Relaxed structures: P63/mmc Hf(10-11) on I4/mmm TiAl3(101)

3 cells of Hf(10-11) on 3 of TiAl3(101), with [01-1-1] along [1-3-1]; the film is strained by −0.1% and −2.0% in the plane and +0.9% along its normal. The learned potential PET-MAD placed the film on the substrate, for up to three pairs of terminations. DFT then relaxed up to 6 Å on each side of the interface, with the rest of the substrate held and the rest of the film rigid, and the same atoms of each slab alone.

The interface (Al36Hf30Ti12), relaxed in r2SCAN+rVV10:
78
Lattice="5.7234 4.6806 0 -5.7234 4.6806 0 0 0 38.4" pbc="T T F"
Al -0.001 0.334 6.925
Al -1.909 5.015 6.925
Al 1.907 5.015 6.925
Ti -3.817 3.157 7.714
Ti -0.002 3.157 7.714
Ti 3.814 3.157 7.714
Al -3.815 5.902 8.536
Al 0 5.902 8.536
Al 3.816 5.902 8.536
Al -1.908 3.916 9.47
Al 1.908 3.916 9.47
Al 0 8.596 9.47
Al -0.002 1.968 10.309
Al -1.91 6.649 10.309
Al 1.905 6.649 10.309
Ti -3.816 4.698 11.189
Ti 0 4.698 11.189
Ti 3.816 4.698 11.189
Al -1.908 2.744 12.046
Al 1.908 2.744 12.046
Al 0 7.424 12.046
Al 0 0.792 12.917
Al -1.908 5.473 12.917
Al 1.908 5.473 12.917
Al -3.816 3.522 13.789
Al 0 3.522 13.789
Al 3.816 3.522 13.789
Ti -1.904 1.565 14.665
Ti 1.902 1.569 14.663
Ti 0.006 6.251 14.677
Al -1.887 4.303 15.55
Al -0.012 8.969 15.525
Al 1.895 4.294 15.555
Al -0.008 2.342 16.419
Al -1.926 7.048 16.406
Al 1.934 7.012 16.417
Al 3.824 5.031 17.322
Al -3.846 5.096 17.251
Al 0.024 5.121 17.361
Ti -1.885 3.157 18.11
Ti 0.015 7.837 18.1
Ti 1.86 3.128 18.163
Al -2.052 5.989 18.987
Al -0.089 1.161 19.148
Al 2.138 5.859 19.138
Al -3.698 4.044 19.764
Al -0.038 3.892 19.89
Al 0.016 6.56 20.343
Hf 3.77 3.812 20.497
Hf -1.916 2.067 21.469
Hf 1.303 1.937 21.646
Hf -1.875 5.068 21.733
Hf 1.418 5.009 22.049
Hf 0.99 8.311 22.208
Hf -0.46 3.506 23.96
Hf 5.086 5.196 23.968
Hf -0.53 6.58 24.024
Hf 2.606 3.426 24.203
Hf -3.24 5.096 24.417
Hf 2.53 6.663 24.376
Hf 0.768 1.956 26.401
Hf 0.768 5.076 26.401
Hf 0.769 8.197 26.401
Hf -1.893 3.518 26.767
Hf 3.831 5.078 26.767
Hf -1.893 6.638 26.767
Hf 2.072 3.515 28.84
Hf -3.651 5.075 28.84
Hf 2.072 6.636 28.84
Hf -0.585 1.961 29.281
Hf -0.585 5.081 29.281
Hf -0.585 8.201 29.281
Hf -2.425 3.515 31.227
Hf 3.298 5.075 31.227
Hf -2.425 6.635 31.227
Hf 0.701 3.514 31.549
Hf -5.023 5.074 31.549
Hf 0.701 6.635 31.549

The strained slab of P63/mmc Hf(10-11) alone (Hf30), relaxed in r2SCAN+rVV10:
30
Lattice="5.7234 4.6806 0 -5.7234 4.6806 0 0 0 23.04" pbc="T T F"
Hf -1.903 1.917 6.553
Hf 3.82 3.477 6.553
Hf -1.903 5.037 6.553
Hf 1.223 1.916 6.927
Hf 1.223 5.036 6.927
Hf 1.223 8.156 6.927
Hf -0.619 3.477 8.875
Hf 5.105 5.037 8.875
Hf -0.619 6.597 8.875
Hf 2.466 3.476 9.27
Hf -3.257 5.036 9.27
Hf 2.466 6.596 9.27
Hf 0.748 1.915 11.338
Hf 0.748 5.036 11.338
Hf 0.747 8.156 11.338
Hf -1.914 3.477 11.704
Hf 3.81 5.037 11.704
Hf -1.914 6.597 11.704
Hf 2.051 3.475 13.777
Hf -3.672 5.035 13.777
Hf 2.051 6.595 13.777
Hf -0.606 1.92 14.217
Hf -0.606 5.04 14.217
Hf -0.606 8.161 14.217
Hf -2.446 3.474 16.163
Hf 3.277 5.035 16.163
Hf -2.446 6.595 16.163
Hf 0.68 3.474 16.486
Hf -5.044 5.034 16.486
Hf 0.68 6.594 16.486

The interface (Al36Hf30Ti12), relaxed in r2SCAN+rVV10:
78
Lattice="5.7234 4.6806 0 -5.7234 4.6806 0 0 0 38.4" pbc="T T F"
Al -1.911 3.541 6.893
Al 1.904 3.541 6.893
Al -0.004 8.221 6.893
Al -0.003 1.861 7.636
Al -1.911 6.541 7.636
Al 1.905 6.541 7.636
Ti -3.818 4.689 8.472
Ti -0.002 4.689 8.472
Ti 3.814 4.689 8.472
Al -1.91 2.728 9.401
Al 1.905 2.728 9.401
Al -0.003 7.408 9.401
Al -0.002 0.776 10.242
Al -1.909 5.457 10.242
Al 1.906 5.457 10.242
Al -3.818 3.524 11.104
Al -0.003 3.524 11.104
Al 3.813 3.524 11.104
Ti -1.908 1.57 11.967
Ti 1.908 1.57 11.967
Ti 0 6.251 11.967
Al -1.908 4.299 12.838
Al 1.908 4.299 12.838
Al 0 8.98 12.838
Al 0 2.348 13.709
Al -1.908 7.028 13.709
Al 1.908 7.028 13.709
Al -3.833 5.092 14.589
Al 0.005 5.082 14.588
Al 3.836 5.087 14.583
Ti -0.007 7.816 15.422
Ti -1.92 3.145 15.498
Ti 1.929 3.129 15.455
Al -1.927 5.859 16.318
Al 1.948 5.852 16.313
Al -0.014 1.205 16.387
Al 0.071 3.912 17.203
Al 3.843 3.899 17.239
Al -3.896 3.972 17.211
Al 0.031 6.589 17.942
Al -1.989 2.024 18.143
Al 1.956 1.933 18.197
Ti -1.862 4.666 18.874
Ti -0.163 0.176 19.14
Ti 2.017 4.72 19.082
Al 0.027 2.931 19.703
Al 1.597 7.666 19.708
Al -1.595 7.251 19.782
Hf -2.257 1.921 21.235
Hf 0.133 5.327 21.398
Hf -2.905 5.145 21.481
Hf 2.775 3.78 21.843
Hf 0.166 8.447 22.056
Hf 0.409 2.028 22.223
Hf -1.449 6.735 23.938
Hf -1.52 3.692 23.975
Hf 4.235 5.211 24.093
Hf 1.583 6.715 24.209
Hf -4.106 5.199 24.431
Hf 1.546 3.696 24.508
Hf -0.184 2.098 26.449
Hf -0.184 5.219 26.449
Hf -0.184 8.339 26.449
Hf -2.845 3.66 26.815
Hf 2.879 5.22 26.815
Hf -2.845 6.78 26.815
Hf 1.12 3.658 28.888
Hf -4.603 5.218 28.888
Hf 1.12 6.778 28.888
Hf -1.538 2.103 29.329
Hf 4.186 3.663 29.329
Hf -1.538 5.223 29.329
Hf 2.346 2.097 31.274
Hf -3.377 3.657 31.274
Hf 2.346 5.218 31.274
Hf -0.251 0.536 31.597
Hf -0.251 3.657 31.597
Hf -0.251 6.777 31.597
